Relaxed structures: Fm-3m Rh(110) on Pnnm NiSb2(110)

3 cells of Rh(110) on 1 of NiSb2(110), with [001] along [001]; the film is strained by +1.4% and +1.2% in the plane and −0.5% along its normal. The learned potential PET-MAD placed the film on the substrate, for up to three pairs of terminations. DFT then relaxed up to 6 Å on each side of the interface, with the rest of the substrate held and the rest of the film rigid, and the same atoms of each slab alone.

The interface (Ni6Rh27Sb12), relaxed in r2SCAN+rVV10:
45
Lattice="3.848 0 0 0 8.1468 0 0 0 35.84" pbc="T T F"
Sb 3.846 5.567 6.854
Sb 0 2.661 7.471
Sb 1.921 8.121 8.373
Ni 3.845 6.562 9.147
Ni 1.924 2.464 9.174
Sb 1.922 4.962 9.565
Sb 0.002 2.209 10.764
Sb 0 7.582 11.402
Sb 1.924 4.888 12.526
Ni 1.924 7.349 12.991
Ni 0 3.31 13.18
Sb 1.924 1.656 13.671
Sb 0 7.31 14.645
Ni 0 1.72 15.391
Sb 3.847 4.352 15.585
Sb 1.923 1.807 17.125
Ni 1.923 4.386 17.227
Sb 1.923 6.889 17.198
Rh 0 0.312 18.401
Rh 3.847 3.072 18.459
Rh 3.847 5.675 18.561
Rh 1.923 1.669 19.87
Rh 1.923 4.362 19.883
Rh 1.923 7.082 19.891
Rh 3.847 0.302 21.148
Rh 3.847 3.012 21.161
Rh 0 5.734 21.187
Rh 1.924 1.655 22.529
Rh 1.923 4.369 22.526
Rh 1.924 7.094 22.538
Rh 3.847 0.296 23.853
Rh 3.847 3.012 23.853
Rh 3.847 5.727 23.853
Rh 1.923 1.653 25.139
Rh 1.923 4.369 25.139
Rh 1.923 7.084 25.139
Rh 0.004 0.297 26.503
Rh 0.004 3.013 26.503
Rh 0.004 5.728 26.503
Rh 1.927 1.651 27.857
Rh 1.927 4.366 27.857
Rh 1.927 7.082 27.857
Rh 0.004 0.292 29.036
Rh 0.004 3.007 29.036
Rh 0.004 5.723 29.036

The strained slab of Fm-3m Rh(110) alone (Rh27), relaxed in r2SCAN+rVV10:
27
Lattice="3.848 0 0 0 8.1468 0 0 0 24" pbc="T T F"
Rh 3.845 0.276 6.797
Rh 3.845 2.992 6.797
Rh 3.845 5.708 6.797
Rh 1.921 1.634 7.992
Rh 1.921 4.35 7.992
Rh 1.921 7.066 7.992
Rh 3.845 0.277 9.342
Rh 3.845 2.993 9.342
Rh 3.845 5.708 9.342
Rh 1.921 1.635 10.671
Rh 1.921 4.35 10.671
Rh 1.921 7.066 10.671
Rh 3.844 0.277 12.01
Rh 3.844 2.993 12.01
Rh 3.844 5.708 12.01
Rh 1.92 1.634 13.297
Rh 1.92 4.35 13.297
Rh 1.92 7.066 13.297
Rh 0.001 0.278 14.66
Rh 0.001 2.994 14.66
Rh 0.001 5.709 14.66
Rh 1.924 1.632 16.014
Rh 1.924 4.348 16.014
Rh 1.924 7.063 16.014
Rh 0.001 0.273 17.193
Rh 0.001 2.988 17.193
Rh 0.001 5.704 17.193

The interface (Ni6Rh27Sb12), relaxed in r2SCAN+rVV10:
45
Lattice="3.848 0 0 0 8.1468 0 0 0 35.84" pbc="T T F"
Sb 1.922 3.24 6.791
Ni 3.845 1.693 7.373
Ni 1.923 5.647 7.454
Sb 1.922 0.03 7.64
Sb 0 5.512 8.934
Sb 0 2.738 9.596
Sb 1.924 0.013 10.543
Ni 0 6.568 11.232
Ni 1.923 2.477 11.261
Sb 1.924 4.962 11.806
Sb 3.848 2.208 12.893
Sb 0.001 7.567 13.612
Sb 1.925 4.865 14.633
Ni 0.001 3.244 15.13
Ni 1.925 7.34 15.311
Sb 1.926 1.73 16.107
Sb 0.002 7.203 17.199
Sb 0.003 4.111 17.388
Rh 1.927 5.678 18.415
Rh 1.927 0.29 18.493
Rh 1.926 2.897 18.607
Rh 0.003 1.576 19.933
Rh 0.003 7.046 19.939
Rh 0.003 4.304 20.003
Rh 1.927 0.229 21.235
Rh 1.927 5.68 21.222
Rh 1.927 2.948 21.257
Rh 0.003 1.589 22.579
Rh 0.003 4.319 22.615
Rh 0.003 7.024 22.598
Rh 1.926 0.239 23.923
Rh 1.926 2.954 23.923
Rh 1.926 5.67 23.923
Rh 0.003 1.596 25.209
Rh 0.003 4.311 25.209
Rh 0.003 7.027 25.209
Rh 1.931 0.24 26.572
Rh 1.931 2.955 26.572
Rh 1.931 5.671 26.572
Rh 0.006 1.593 27.927
Rh 0.006 4.309 27.927
Rh 0.006 7.025 27.927
Rh 1.931 0.234 29.106
Rh 1.931 2.95 29.106
Rh 1.931 5.665 29.106

The interface (Ni6Rh27Sb12), relaxed in r2SCAN+rVV10:
45
Lattice="3.848 0 0 0 8.1468 0 0 0 35.84" pbc="T T F"
Sb 3.847 2.185 6.603
Sb 1.924 8.062 7.434
Ni 1.925 2.378 8.269
Ni 0 6.499 8.295
Sb 1.924 4.88 8.585
Sb 0.003 2.205 9.871
Sb 3.847 7.58 10.491
Sb 1.925 4.877 11.504
Ni 0 3.283 12.16
Ni 1.924 7.357 12.16
Sb 1.924 1.699 12.784
Sb 0 7.154 13.842
Sb 0 4.317 14.39
Ni 1.924 4.111 16.017
Sb 1.924 1.557 16.193
Ni 0 8.118 16.176
Sb 1.924 6.598 16.534
Sb 0 3.963 17.648
Rh 1.924 2.57 18.696
Rh 1.924 8.086 18.654
Rh 1.924 5.346 18.785
Rh 3.847 1.224 20.064
Rh 3.847 6.736 20.071
Rh 0 3.972 20.217
Rh 1.924 2.595 21.403
Rh 1.924 5.35 21.419
Rh 1.924 8.053 21.389
Rh 0 1.257 22.741
Rh 0 6.696 22.74
Rh 0 3.971 22.801
Rh 1.923 2.615 24.09
Rh 1.923 5.33 24.09
Rh 1.923 8.046 24.09
Rh 3.847 1.256 25.377
Rh 3.847 3.972 25.377
Rh 3.847 6.688 25.377
Rh 1.928 2.616 26.74
Rh 1.928 5.332 26.74
Rh 1.928 8.047 26.74
Rh 0.003 1.254 28.094
Rh 0.003 3.97 28.094
Rh 0.003 6.685 28.094
Rh 1.928 2.611 29.273
Rh 1.928 5.326 29.273
Rh 1.928 8.042 29.273
